Relaxed point defects in MoIn6O12 (R-3)

Each is one defect in a periodic cell, named by the atoms that it adds and removes. Nearby atoms may have rearranged, and its site needn't be the most stable one. Unless it was free, the lattice is the bulk crystal's, which may come from another functional.

O in place of one In atom (In23Mo4O49, charge +1, atomic moments summing to 1.7 μB), loosely relaxed in r2SCAN:
76
Lattice="-4.754 -8.2342 0 4.754 -8.2342 0 0 -5.4894 11.9341" pbc="T T T"
In 2.358 -10.445 0.105
Mo -4.658 -8.108 0.062
O 0.878 -12.528 0.172
In -1.359 -9.225 0.194
O 0.812 -9.168 0.534
O -2.143 -11.037 0.618
O -0.485 -1.625 1.016
O -3.186 -8.045 1.139
O 3.704 -7.157 1.085
O 0.8 -6.822 1.903
O -1.778 -5.598 1.89
O 0.619 -4.118 1.94
O 1.993 -10.851 2.299
O -1.12 -9.327 2.452
O -0.775 -12.808 2.623
In -2.132 -11.286 2.708
In 1.344 -12.756 2.846
In 0.879 -8.966 2.752
Mo 0.031 -5.498 3.016
In 3.909 -10.318 3.116
In -1.313 -14.714 3.18
In -2.509 -7.991 3.256
O -3.576 -9.948 3.544
O 2.762 -8.419 3.522
O 0.857 -14.734 3.563
O -0.979 -4.177 4.012
O -0.744 -6.92 4.08
O 1.549 -5.418 4.076
O -1.565 -11.181 4.915
O 0.647 -9.538 4.878
O 1.043 -12.288 4.964
O 3.911 -10.048 5.392
O -1.132 -14.884 5.458
O -2.766 -8.108 5.504
In 0.89 -14.369 5.699
In -3.443 -10.048 5.738
In 2.531 -8.582 5.79
Mo -0.041 -10.95 5.949
In 3.32 -11.945 6.108
In -2.506 -13.484 6.19
In -0.856 -7.523 6.194
O -3.887 -11.955 6.503
O 2.763 -13.889 6.607
O 1.175 -7.201 6.577
O -0.62 -12.444 7.025
O 1.638 -10.767 6.989
O -0.901 -9.686 7.059
O 0.57 -14.94 7.803
O 0.876 -17.786 7.955
O -1.62 -16.868 8.133
O -2.695 -13.587 8.402
O 3.66 -11.992 8.43
O -0.83 -7.284 8.412
In -3.832 -11.693 8.712
In 2.706 -13.889 8.83
In 1.366 -7.284 8.818
Mo 0.121 -16.291 8.85
In 2.227 -10.577 9.046
In -0.821 -12.956 9.135
In -1.338 -9.195 9.16
O 1.185 -12.571 9.504
O -1.979 -11.129 9.51
O 0.79 -9.191 9.585
O 1.628 -16.248 9.936
O -0.871 -15.263 10.025
O -0.438 -18.128 10.276
O 3.099 -13.998 10.943
O -4.024 -12.314 10.86
O 0.968 -6.737 10.851
O -0.865 -12.836 11.337
O 1.808 -10.743 11.342
O -1.237 -9.325 11.396
O -0.368 -18.218 11.621
In 1.392 -12.761 11.752
In -2.135 -11.244 11.751
In 0.744 -8.731 11.834

O in place of one In atom (In23Mo4O49, charge -1), loosely relaxed in r2SCAN:
76
Lattice="-4.754 -8.2342 0 4.754 -8.2342 0 0 -5.4894 11.9341" pbc="T T T"
In 2.277 -10.587 0.127
In -1.38 -9.234 0.228
O 0.836 -9.158 0.558
O 1.117 -12.641 0.663
O -0.311 -12.718 0.789
O -2.276 -10.961 0.761
O -3.171 -8.038 1.05
O -0.575 -1.645 0.973
O 3.784 -7.197 1.164
O 0.926 -6.828 1.938
O -1.594 -5.762 1.878
O 0.492 -4.027 1.969
O -0.558 -12.693 2.263
O 1.997 -10.811 2.382
O -1.112 -9.269 2.497
In -2.228 -11.3 2.809
In 0.897 -8.989 2.794
Mo 0.001 -5.551 2.875
In 1.644 -12.744 3
In -1.278 -14.681 3.132
In 3.919 -10.308 3.112
In -2.576 -7.972 3.165
O 0.889 -14.636 3.538
O 2.785 -8.398 3.513
O -3.624 -9.863 3.551
O 1.823 -5.159 3.844
O -1.068 -4.172 3.999
O -0.559 -6.82 4.134
O -1.574 -11.12 4.859
O 0.711 -9.542 4.908
O 0.943 -12.326 4.974
O -1.128 -14.828 5.362
O 3.897 -10.045 5.42
O -2.746 -8.055 5.388
In 2.557 -8.503 5.734
In 0.855 -14.432 5.839
In -3.391 -10.008 5.76
Mo 0.012 -10.96 6.025
In -2.543 -13.434 6.06
In 3.375 -11.945 6.149
In -0.864 -7.52 6.181
O 2.784 -13.887 6.529
O -3.918 -11.941 6.464
O 1.147 -7.115 6.468
O -0.737 -12.398 6.995
O -0.959 -9.647 6.993
O 1.545 -10.831 7.08
O -1.578 -16.578 7.836
O 0.986 -17.762 7.863
O 0.59 -14.874 7.913
O -2.759 -13.589 8.338
O 3.596 -12.064 8.404
O -0.864 -7.306 8.378
In -3.889 -11.702 8.688
In 1.323 -7.27 8.739
In 2.485 -14.056 8.762
Mo -0.073 -16.553 9.002
In -0.841 -13.152 9.088
In -1.398 -9.225 9.13
In 2.181 -10.747 9.313
O 0.81 -9.171 9.448
O 1.115 -12.635 9.487
O -2 -11.192 9.452
O -0.67 -17.934 9.932
O 1.612 -16.267 9.961
O -0.958 -15.224 10.04
O -4.099 -12.306 10.825
O 0.891 -6.792 10.824
O 3.095 -13.92 10.895
O -0.894 -12.85 11.349
O 1.76 -10.78 11.395
O -1.254 -9.426 11.381
In 1.329 -12.731 11.706
In -2.266 -11.339 11.671
In 0.788 -8.897 11.743
Mo -0.006 -21.909 11.917

O in place of one In atom (In23Mo4O49, charge -3), loosely relaxed in r2SCAN:
76
Lattice="-4.754 -8.2342 0 4.754 -8.2342 0 0 -5.4894 11.9341" pbc="T T T"
In 2.32 -10.506 0.125
O 0.659 -11.813 0.156
In -1.256 -9.254 0.246
O -2.24 -10.957 0.646
O 0.881 -9.043 0.61
O 0.994 -13.11 0.766
O -0.537 -1.698 1.009
O -3.168 -8.105 1.052
O 3.753 -7.239 1.088
O 0.581 -4.122 1.927
O -1.56 -5.86 1.966
O 1.141 -6.761 2.065
O 1.969 -10.814 2.434
O -1.099 -9.335 2.474
In -2.19 -11.24 2.706
O -0.885 -12.763 2.793
In 0.889 -8.879 2.82
In 1.283 -12.731 2.858
Mo -0.007 -5.46 3.031
In -1.387 -14.703 3.063
In 3.894 -10.313 3.119
In -2.494 -7.92 3.164
O 0.841 -14.701 3.53
O -3.611 -9.918 3.535
O 2.83 -8.422 3.544
O -1.103 -4.214 4.024
O -0.615 -7.076 4.05
O 1.403 -5.245 4.209
O 0.766 -9.579 4.9
O 0.954 -12.325 4.997
O -1.579 -11.052 4.953
O -1.186 -14.791 5.347
O 3.901 -10.062 5.416
O -2.781 -8.083 5.396
In 2.57 -8.496 5.74
In 0.834 -14.443 5.759
In -3.429 -10.02 5.763
Mo -0.001 -10.961 5.98
In -0.878 -7.519 6.141
In -2.538 -13.445 6.212
In 3.335 -11.955 6.177
O 2.768 -13.913 6.488
O -3.944 -11.938 6.522
O 1.135 -7.147 6.506
O -0.814 -9.608 7.015
O -0.731 -12.382 7.052
O 1.614 -10.85 7.081
O -1.531 -16.522 7.787
O 0.589 -14.907 7.833
O 1.173 -17.77 7.862
O -0.873 -7.3 8.349
O -2.764 -13.59 8.402
O 3.591 -12.16 8.422
In -3.929 -11.602 8.719
In 1.294 -7.288 8.718
In 2.475 -14.081 8.776
Mo -0.045 -16.468 8.988
In -1.438 -9.222 9.071
In -0.87 -13.064 9.152
In 2.163 -10.77 9.232
O 0.809 -9.183 9.409
O 1.11 -12.673 9.517
O -2.004 -11.188 9.504
O -0.606 -18.011 9.701
O 1.62 -16.149 9.846
O -0.953 -15.231 10.045
O -4.093 -12.383 10.781
O 0.846 -6.834 10.787
O 3.081 -14.007 10.914
O 1.804 -10.753 11.321
O -1.228 -9.376 11.317
O -0.878 -12.838 11.381
In -2.166 -11.276 11.746
In 0.798 -8.901 11.709
In 1.456 -12.668 11.813
Mo -4.69 -13.688 11.895

O in place of one In atom (In23Mo4O49, charge +2, atomic moments summing to 2.6 μB), loosely relaxed in r2SCAN:
76
Lattice="-4.754 -8.2342 0 4.754 -8.2342 0 0 -5.4894 11.9341" pbc="T T T"
In 2.336 -10.468 0.085
Mo 0.019 -16.311 0.165
O 0.894 -12.576 0.165
In -1.415 -9.221 0.166
O 0.803 -9.167 0.523
O -2.082 -11.127 0.614
O -0.489 -1.578 0.998
O 3.718 -7.053 1.135
O -3.199 -7.986 1.152
O 0.78 -6.779 1.857
O -1.749 -5.571 1.874
O 0.625 -4.04 1.968
O 1.998 -10.836 2.273
O -1.158 -9.313 2.41
O -0.776 -12.744 2.561
In 0.855 -8.967 2.736
In -2.187 -11.269 2.793
In 1.371 -12.727 2.864
Mo -0.007 -5.503 2.986
In 3.894 -10.311 3.128
In -1.342 -14.655 3.222
In -2.528 -7.972 3.264
O 2.74 -8.395 3.488
O 0.842 -14.688 3.552
O -3.61 -9.892 3.553
O 1.548 -5.376 4.043
O -1.023 -4.175 3.996
O -0.724 -6.904 4.071
O -1.603 -11.162 4.928
O 0.63 -9.546 4.854
O 1.007 -12.289 4.954
O -1.139 -14.864 5.446
O 3.895 -10.042 5.399
O -2.756 -8.081 5.49
In 0.886 -14.354 5.705
In -3.444 -10.026 5.759
In 2.525 -8.564 5.758
Mo -0.041 -10.935 5.962
In 3.346 -11.952 6.109
In -2.53 -13.477 6.185
In -0.847 -7.51 6.21
O -3.901 -11.95 6.512
O 2.769 -13.89 6.613
O 1.183 -7.209 6.572
O -0.642 -12.438 7.015
O 1.609 -10.774 6.985
O -0.914 -9.667 7.056
O 0.564 -14.941 7.795
O 0.894 -17.79 7.945
O -1.613 -16.875 8.142
O -2.696 -13.613 8.414
O 3.65 -11.996 8.418
O -0.766 -7.272 8.456
In -3.841 -11.711 8.715
Mo 0.132 -16.301 8.835
In 2.727 -13.905 8.831
In 1.412 -7.316 8.851
In 2.23 -10.597 9.036
In -0.824 -12.957 9.114
In -1.34 -9.201 9.159
O 1.193 -12.602 9.501
O -1.997 -11.139 9.514
O 0.787 -9.233 9.6
O 1.667 -16.265 9.916
O -0.799 -15.297 10.055
O -0.405 -18.182 10.251
O -4.059 -12.426 10.837
O 3.156 -14.031 10.95
O -3.465 -15.086 10.994
O -0.879 -12.841 11.311
O 1.828 -10.771 11.338
O -1.239 -9.34 11.411
O -0.361 -18.257 11.606
In 1.322 -12.78 11.709
In -2.158 -11.27 11.737
In 0.74 -8.818 11.853

O in place of one In atom (In23Mo4O49, charge -2, atomic moments summing to 0.9 μB), loosely relaxed in r2SCAN:
76
Lattice="-4.754 -8.2342 0 4.754 -8.2342 0 0 -5.4894 11.9341" pbc="T T T"
In 2.383 -10.414 0.038
In -1.296 -9.238 0.231
O 0.566 -11.827 0.311
O 0.843 -13.094 0.606
O -2.221 -10.964 0.649
O 0.872 -9.092 0.569
O -0.506 -1.674 1.006
O -3.168 -8.066 1.081
O 3.73 -7.222 1.087
O -1.686 -5.697 1.94
O 0.579 -4.134 1.916
O 0.973 -6.811 2.016
O 1.977 -10.866 2.334
O -1.095 -9.325 2.464
In -2.153 -11.261 2.711
O -0.811 -12.772 2.757
In 0.907 -8.95 2.776
In 1.369 -12.768 2.93
Mo 0.012 -5.478 3.026
In -1.321 -14.711 3.093
In 3.909 -10.338 3.098
In -2.51 -7.961 3.197
O -3.593 -9.943 3.535
O 2.818 -8.428 3.508
O 0.85 -14.724 3.565
O -0.702 -6.988 4.049
O -1.075 -4.187 4.019
O 1.446 -5.272 4.156
O -1.563 -11.08 4.939
O 0.745 -9.575 4.877
O 0.988 -12.33 5.019
O -1.184 -14.814 5.355
O 3.901 -10.061 5.399
O -2.777 -8.103 5.422
In 2.552 -8.521 5.73
In 0.836 -14.453 5.789
In -3.435 -10.036 5.76
Mo -0.006 -10.963 5.988
In -2.534 -13.459 6.202
In 3.329 -11.947 6.176
In -0.881 -7.515 6.15
O 2.777 -13.908 6.51
O -3.931 -11.951 6.514
O 1.134 -7.153 6.498
O -0.717 -12.395 7.043
O -0.837 -9.624 7.017
O 1.613 -10.816 7.081
O -1.534 -16.561 7.797
O 1.122 -17.777 7.88
O 0.595 -14.918 7.851
O -2.753 -13.594 8.396
O 3.603 -12.123 8.432
O -0.868 -7.298 8.358
In -3.906 -11.626 8.718
In 1.29 -7.279 8.728
In 2.482 -14.074 8.775
Mo -0.062 -16.494 8.978
In -0.849 -13.087 9.139
In -1.44 -9.216 9.074
In 2.167 -10.755 9.245
O 0.807 -9.167 9.433
O 1.125 -12.669 9.512
O -1.981 -11.19 9.502
O -0.61 -17.975 9.812
O 1.626 -16.184 9.883
O -0.931 -15.224 10.041
O -4.068 -12.34 10.809
O 0.873 -6.791 10.806
O 3.104 -13.993 10.914
O 1.768 -10.756 11.335
O -1.248 -9.347 11.336
O -0.859 -12.843 11.378
In -2.11 -11.26 11.743
In 0.806 -8.888 11.725
In 1.437 -12.685 11.797
Mo -4.666 -13.653 11.915

O in place of one In atom (In23Mo4O49, charge -4, atomic moments summing to 0.9 μB), loosely relaxed in r2SCAN:
76
Lattice="-4.754 -8.2342 0 4.754 -8.2342 0 0 -5.4894 11.9341" pbc="T T T"
O 0.638 -11.802 0.131
In 2.311 -10.502 0.088
In -1.251 -9.307 0.205
O 0.883 -9.056 0.617
O 0.987 -13.093 0.733
O -2.28 -10.966 0.708
O -3.143 -8.131 1.039
O -0.573 -1.677 1.012
O 3.83 -7.215 1.146
O 0.472 -4.171 1.849
O -1.617 -5.882 1.993
O 1.124 -6.777 2.064
O 1.97 -10.833 2.439
O -1.09 -9.324 2.484
O -0.865 -12.752 2.753
In 1.271 -12.751 2.836
In -2.163 -11.225 2.765
In 0.902 -8.9 2.819
Mo -0.016 -5.457 3.021
In -1.421 -14.676 3.095
In 3.886 -10.3 3.12
In -2.486 -7.895 3.135
O 0.826 -14.707 3.546
O -3.621 -9.917 3.532
O 2.828 -8.416 3.557
O -1.029 -4.198 4.047
O -0.615 -7.029 4.059
O 1.49 -5.201 4.12
O 0.757 -9.576 4.903
O 0.982 -12.314 4.982
O -1.587 -11.064 4.958
O -1.186 -14.778 5.351
O 3.893 -10.061 5.424
O -2.766 -8.084 5.383
In 0.83 -14.441 5.766
In -3.426 -10.017 5.757
In 2.564 -8.487 5.77
Mo 0.013 -10.97 6.003
In -2.559 -13.431 6.184
In 3.335 -11.963 6.187
In -0.876 -7.516 6.154
O 2.754 -13.919 6.492
O -3.962 -11.931 6.501
O 1.121 -7.099 6.45
O -0.725 -12.386 7.039
O -0.792 -9.612 7.015
O 1.604 -10.872 7.091
O -1.655 -16.512 7.815
O 0.551 -14.887 7.84
O 1.252 -17.781 7.864
O -0.82 -7.286 8.347
O -2.796 -13.554 8.373
O 3.595 -12.183 8.42
In -3.913 -11.623 8.72
In 1.365 -7.297 8.736
In 2.471 -14.116 8.803
Mo -0.013 -16.52 8.967
In -1.437 -9.216 9.083
In -0.871 -13.145 9.152
In 2.172 -10.778 9.245
O 0.791 -9.209 9.428
O 1.107 -12.676 9.52
O -1.974 -11.212 9.506
O -0.621 -18.057 9.655
O 1.702 -16.081 9.849
O -1.045 -15.2 10.032
O -4.076 -12.379 10.789
O 0.824 -6.842 10.801
O 3.091 -13.933 10.944
O 1.839 -10.757 11.348
O -1.231 -9.385 11.334
O -0.851 -12.834 11.415
In -2.161 -11.287 11.737
In 0.802 -8.907 11.691
In 1.401 -12.666 11.805
Mo -4.693 -13.675 11.911

Mo in place of one O atom (In24Mo5O47, charge +2), loosely relaxed in r2SCAN:
76
Lattice="-4.754 -8.2342 0 4.754 -8.2342 0 0 -5.4894 11.9341" pbc="T T T"
In 2.164 -10.713 0.243
In -1.284 -9.221 0.159
O -1.897 -11.213 0.448
O 0.891 -9.135 0.567
O 1.08 -12.644 0.69
O 3.646 -6.887 0.72
O -3.224 -8.092 1.028
O 4.03 -9.566 1.074
O 0.539 -3.956 1.926
O 1.073 -6.737 1.981
O -1.644 -5.882 1.981
O 1.987 -10.796 2.444
O -1.152 -9.287 2.366
In -2.233 -11.219 2.582
In -1.472 -14.904 2.688
In 0.831 -8.956 2.827
In 1.642 -12.785 2.853
In -2.528 -7.834 3.085
Mo 0.086 -5.487 3.08
In 3.927 -10.321 3.155
O -3.591 -9.82 3.479
O 2.752 -8.455 3.55
O 0.714 -14.566 3.563
O 1.595 -5.124 4.043
O -1.13 -4.201 4.021
O -0.545 -6.98 4.074
Mo -1.071 -12.912 4.354
O 0.732 -12.317 4.902
O -1.576 -11.125 4.992
O 0.656 -9.509 4.981
O -2.683 -8.074 5.334
O 3.922 -10.025 5.395
O -1.116 -14.708 5.47
In -3.419 -9.988 5.68
In 2.599 -8.46 5.719
In 0.951 -14.552 5.796
In 3.482 -11.942 6.156
Mo 0.029 -10.806 6.222
In -0.829 -7.489 6.157
O 2.796 -13.873 6.483
In -2.615 -13.446 6.474
O 1.176 -7.116 6.533
O -3.896 -11.84 6.588
O 1.672 -10.848 7.021
O -0.968 -9.589 7.092
O -0.659 -12.303 7.155
O 0.978 -17.633 7.787
O -1.596 -16.607 7.86
O 0.685 -14.947 7.889
O 3.618 -12.108 8.368
O -0.844 -7.306 8.38
O -2.798 -13.557 8.557
In 2.575 -13.977 8.708
In -3.947 -11.545 8.832
In 1.384 -7.333 8.762
Mo 0.039 -16.423 8.874
In -0.87 -12.981 9.247
In 2.217 -10.727 9.153
In -1.386 -9.141 9.26
O 1.161 -12.641 9.521
O -2.024 -11.087 9.542
O 0.811 -9.228 9.471
O -0.603 -18.071 9.842
O -0.934 -15.195 9.985
O 1.527 -16.367 10.059
O 3.242 -14.021 10.75
O -4.067 -12.25 10.899
O 0.996 -6.912 10.868
O 1.963 -10.798 11.332
O -0.822 -12.778 11.409
O -1.172 -9.329 11.46
In 1.438 -12.758 11.745
In 0.867 -9.028 11.737
In -2.226 -11.293 11.821
Mo 0.049 -5.619 11.802
In -0.78 -18.593 11.882

Mo in place of one O atom (In24Mo5O47, charge +4, atomic moments summing to 1.8 μB), loosely relaxed in r2SCAN:
76
Lattice="-4.754 -8.2342 0 4.754 -8.2342 0 0 -5.4894 11.9341" pbc="T T T"
In 2.135 -10.756 0.234
In -1.302 -9.212 0.15
O -1.85 -11.239 0.515
O 0.91 -9.132 0.566
O 1.112 -12.708 0.735
O 3.621 -6.879 0.731
O -3.16 -7.968 0.972
O 4.072 -9.497 1.131
O 1.058 -6.712 1.979
O 0.585 -3.948 1.966
O -1.575 -5.927 2.075
O 1.998 -10.803 2.428
O -1.168 -9.243 2.385
In -2.292 -11.149 2.581
In -1.483 -14.954 2.683
In 0.831 -9.007 2.802
In 1.715 -12.79 2.867
In -2.641 -7.845 3.023
Mo 0.113 -5.524 3.096
In 3.907 -10.322 3.178
O -3.625 -9.786 3.481
O 0.615 -14.505 3.552
O 2.708 -8.442 3.597
O -1.07 -4.183 4.016
O 1.686 -5.096 4.128
O -0.353 -6.842 4.228
Mo -1.003 -12.947 4.352
O -1.569 -11.173 4.775
O 0.782 -12.305 4.874
O 0.604 -9.549 4.941
O -2.66 -8.02 5.229
O 3.922 -10.03 5.4
O -1.162 -14.629 5.458
In -3.391 -9.957 5.661
In 2.581 -8.501 5.771
In 0.931 -14.575 5.852
In 3.517 -11.953 6.154
Mo 0.052 -10.817 6.202
In -0.856 -7.514 6.226
O 2.789 -13.875 6.481
In -2.731 -13.499 6.466
O -3.846 -11.788 6.598
O 1.164 -7.184 6.576
O -0.762 -12.292 7.017
O 1.637 -10.836 7.019
O -1.033 -9.624 7.028
O 0.965 -17.446 7.671
O -1.643 -16.704 7.906
O 0.563 -14.818 7.926
O 3.619 -12.091 8.337
O -0.87 -7.317 8.408
O -2.802 -13.576 8.556
In 2.548 -13.965 8.687
In -3.938 -11.603 8.847
In 1.407 -7.352 8.814
Mo 0.04 -16.44 8.891
In 2.254 -10.683 9.148
In -0.837 -13.02 9.183
In -1.369 -9.171 9.278
O 1.176 -12.593 9.498
O -2.032 -11.108 9.525
O 0.796 -9.239 9.494
O -0.522 -18.093 9.837
O 1.527 -16.367 10.047
O -0.975 -15.221 9.98
O 3.257 -14.034 10.733
O -4.119 -12.263 10.895
O 1.021 -6.946 10.94
O 2 -10.79 11.324
O -0.79 -12.784 11.375
O -1.18 -9.359 11.497
In 1.419 -12.743 11.708
In -2.24 -11.374 11.833
In 0.872 -9.064 11.759
Mo 0.012 -5.639 11.776
In -0.748 -18.616 11.883

Mo in place of one O atom (In24Mo5O47, charge +6), loosely relaxed in r2SCAN:
76
Lattice="-4.754 -8.2342 0 4.754 -8.2342 0 0 -5.4894 11.9341" pbc="T T T"
In 2.115 -10.605 0.013
In -1.347 -9.214 0.191
O 1.127 -12.718 0.39
O 0.816 -9.134 0.529
O -2.229 -11.105 0.858
O 3.66 -7.009 1.069
O -0.192 -1.464 1.214
Mo 0.601 -14.425 1.352
O -0.184 -4.717 1.405
O -2.273 -6.354 1.736
O 1.059 -6.87 2.056
O 2.139 -10.75 2.205
O -0.62 -12.955 2.262
O -1.171 -9.263 2.372
In 0.884 -8.949 2.701
In -1.986 -11.246 2.962
Mo 0.019 -5.492 2.996
In 1.519 -12.449 3.134
O 0.608 -14.957 3.219
In -1.638 -14.696 3.22
In 3.92 -10.188 3.262
In -2.502 -8.024 3.382
O -3.555 -9.943 3.581
O 2.714 -8.446 3.63
O 1.555 -4.904 3.753
O -1.111 -4.216 3.878
O -0.692 -6.889 3.994
O 0.584 -9.812 4.681
O 0.954 -12.436 5.049
O -1.643 -11.325 5.018
O -1.207 -14.719 5.344
O 3.89 -10.095 5.447
O -2.836 -7.988 5.483
In -3.378 -10.039 5.761
In 2.598 -8.494 5.804
In 0.736 -14.364 5.973
Mo 0.062 -10.873 6.064
In -2.465 -13.305 6.235
In 3.415 -11.986 6.249
In -0.891 -7.39 6.208
O 1.156 -7.1 6.411
O 2.685 -13.888 6.589
O -3.926 -11.908 6.587
O -0.921 -9.573 6.933
O -0.571 -12.386 7.042
O 1.638 -10.69 7.03
O 1.024 -17.629 7.829
O -1.548 -16.54 7.906
O 0.393 -14.775 8.101
O 3.634 -12.231 8.447
O -0.757 -7.22 8.399
O -2.678 -13.541 8.479
In 1.377 -7.245 8.676
In 2.509 -14.057 8.829
In -3.892 -11.651 8.808
Mo 0.047 -16.499 8.877
In -0.767 -12.919 9.104
In -1.313 -9.13 9.052
In 2.276 -10.747 9.161
O -1.957 -11.068 9.486
O 0.929 -9.15 9.479
O 1.216 -12.582 9.619
O -0.373 -18.323 9.76
O 1.718 -16.127 9.827
O -0.843 -15.99 10.476
O -3.504 -14.93 10.95
O 3.149 -14.019 11.014
O -1.141 -9.078 11.248
O -0.815 -12.862 11.318
O -3.782 -12.334 11.428
O 2.068 -10.71 11.406
In -1.777 -11.061 11.649
In -0.9 -17.882 11.745
In 0.854 -8.932 11.678
In 1.405 -12.669 11.815
Mo 0 -5.7 11.898

Mo in place of one O atom (In24Mo5O47, charge +3, atomic moments summing to 0.9 μB), loosely relaxed in r2SCAN:
76
Lattice="-4.754 -8.2342 0 4.754 -8.2342 0 0 -5.4894 11.9341" pbc="T T T"
In -1.296 -9.213 0.148
In 2.149 -10.736 0.238
O -1.879 -11.218 0.464
O 0.907 -9.129 0.563
O 1.095 -12.676 0.72
O 3.613 -6.902 0.718
O -3.191 -8.022 1.004
O 4.06 -9.539 1.102
O 0.559 -3.971 1.947
O 1.072 -6.719 1.988
O -1.594 -5.907 2.012
O 2.008 -10.796 2.431
O -1.147 -9.259 2.371
In -2.224 -11.193 2.582
In -1.454 -14.936 2.687
In 0.841 -8.993 2.815
In 1.732 -12.788 2.857
In -2.551 -7.826 3.063
Mo 0.129 -5.507 3.086
In 3.934 -10.323 3.167
O -3.589 -9.808 3.466
O 0.696 -14.518 3.579
O 2.732 -8.453 3.578
O -1.089 -4.183 4.022
O -0.508 -6.904 4.13
O 1.625 -5.13 4.132
Mo -1.01 -12.925 4.314
O 0.738 -12.275 4.831
O -1.584 -11.156 4.935
O 0.605 -9.513 4.973
O -2.686 -8.055 5.295
O 3.923 -10.023 5.399
O -1.169 -14.634 5.465
In -3.406 -9.985 5.657
In 2.584 -8.476 5.745
In 0.92 -14.573 5.833
In 3.497 -11.947 6.152
Mo 0.014 -10.803 6.217
In -0.852 -7.491 6.186
O 2.772 -13.87 6.477
In -2.676 -13.473 6.487
O -3.869 -11.818 6.603
O 1.16 -7.146 6.552
O 1.64 -10.884 7.001
O -0.722 -12.314 7.084
O -1 -9.606 7.088
O 0.956 -17.521 7.709
O -1.64 -16.671 7.884
O 0.601 -14.868 7.913
O 3.617 -12.096 8.349
O -0.861 -7.309 8.389
O -2.806 -13.568 8.571
In 2.555 -13.971 8.691
In 1.394 -7.347 8.789
Mo 0.037 -16.444 8.885
In -3.944 -11.589 8.853
In 2.235 -10.7 9.141
In -0.845 -13.01 9.209
In -1.374 -9.152 9.28
O 1.174 -12.612 9.511
O -2.032 -11.095 9.531
O 0.799 -9.237 9.482
O -0.559 -18.083 9.842
O 1.526 -16.369 10.048
O -0.96 -15.209 9.975
O 3.268 -14.031 10.729
O -4.095 -12.244 10.909
O 1.012 -6.928 10.901
O 1.984 -10.79 11.325
O -0.799 -12.78 11.386
O -1.174 -9.341 11.482
In 1.435 -12.748 11.724
In 0.874 -9.043 11.749
In -2.234 -11.34 11.829
Mo 0.033 -5.635 11.792
In -0.766 -18.61 11.891

Mo in place of one O atom (In24Mo5O47, charge +1, atomic moments summing to 0.9 μB), loosely relaxed in r2SCAN:
76
Lattice="-4.754 -8.2342 0 4.754 -8.2342 0 0 -5.4894 11.9341" pbc="T T T"
In 2.17 -10.708 0.241
In -1.275 -9.216 0.159
O -1.891 -11.21 0.442
O 0.899 -9.131 0.576
O 1.068 -12.634 0.687
O 3.629 -6.894 0.713
O -3.222 -8.094 1.027
O 4.03 -9.565 1.075
O 0.545 -3.941 1.916
O 1.072 -6.738 1.987
O -1.648 -5.854 1.961
O 1.987 -10.79 2.447
O -1.145 -9.277 2.36
In -2.221 -11.219 2.581
In -1.468 -14.902 2.692
In 1.629 -12.775 2.856
In 0.832 -8.966 2.874
In -2.53 -7.833 3.086
Mo 0.082 -5.479 3.073
In 3.94 -10.315 3.163
O 0.729 -14.567 3.545
O -3.576 -9.819 3.472
O 2.777 -8.462 3.535
O 1.583 -5.129 4.042
O -1.134 -4.174 4.01
O -0.597 -6.938 4.057
Mo -1.102 -12.919 4.361
O 0.72 -12.306 4.905
O -1.587 -11.137 4.971
O 0.635 -9.316 5.042
O -2.695 -8.066 5.327
O 3.952 -10.007 5.399
O -1.106 -14.732 5.455
In -3.388 -9.986 5.696
In 2.579 -8.466 5.725
In 0.957 -14.535 5.791
In 3.498 -11.943 6.149
In -0.789 -7.571 6.123
Mo 0.039 -10.841 6.217
O 2.821 -13.889 6.466
In -2.578 -13.436 6.522
O -3.886 -11.841 6.591
O 1.186 -7.065 6.564
O 1.728 -10.846 6.981
O -1.07 -9.638 7.065
O -0.672 -12.405 7.187
O 0.951 -17.659 7.806
O -1.602 -16.593 7.877
O 0.717 -14.98 7.884
O 3.626 -12.124 8.373
O -0.849 -7.328 8.366
O -2.833 -13.549 8.61
In 2.591 -13.987 8.685
In -3.952 -11.546 8.835
In 1.364 -7.327 8.763
Mo 0.036 -16.421 8.875
In 2.21 -10.737 9.125
In -0.869 -12.971 9.248
In -1.394 -9.163 9.219
O 1.181 -12.659 9.533
O 0.805 -9.237 9.459
O -2.039 -11.09 9.569
O -0.621 -18.076 9.842
O -0.919 -15.18 9.991
O 1.518 -16.387 10.067
O 3.262 -14.047 10.736
O -4.078 -12.246 10.914
O 1.01 -6.92 10.878
O 1.954 -10.795 11.326
O -0.817 -12.768 11.415
O -1.172 -9.32 11.446
In 0.866 -9.024 11.731
In 1.438 -12.756 11.751
In -2.227 -11.279 11.819
Mo 0.051 -5.62 11.799
In -0.789 -18.592 11.876
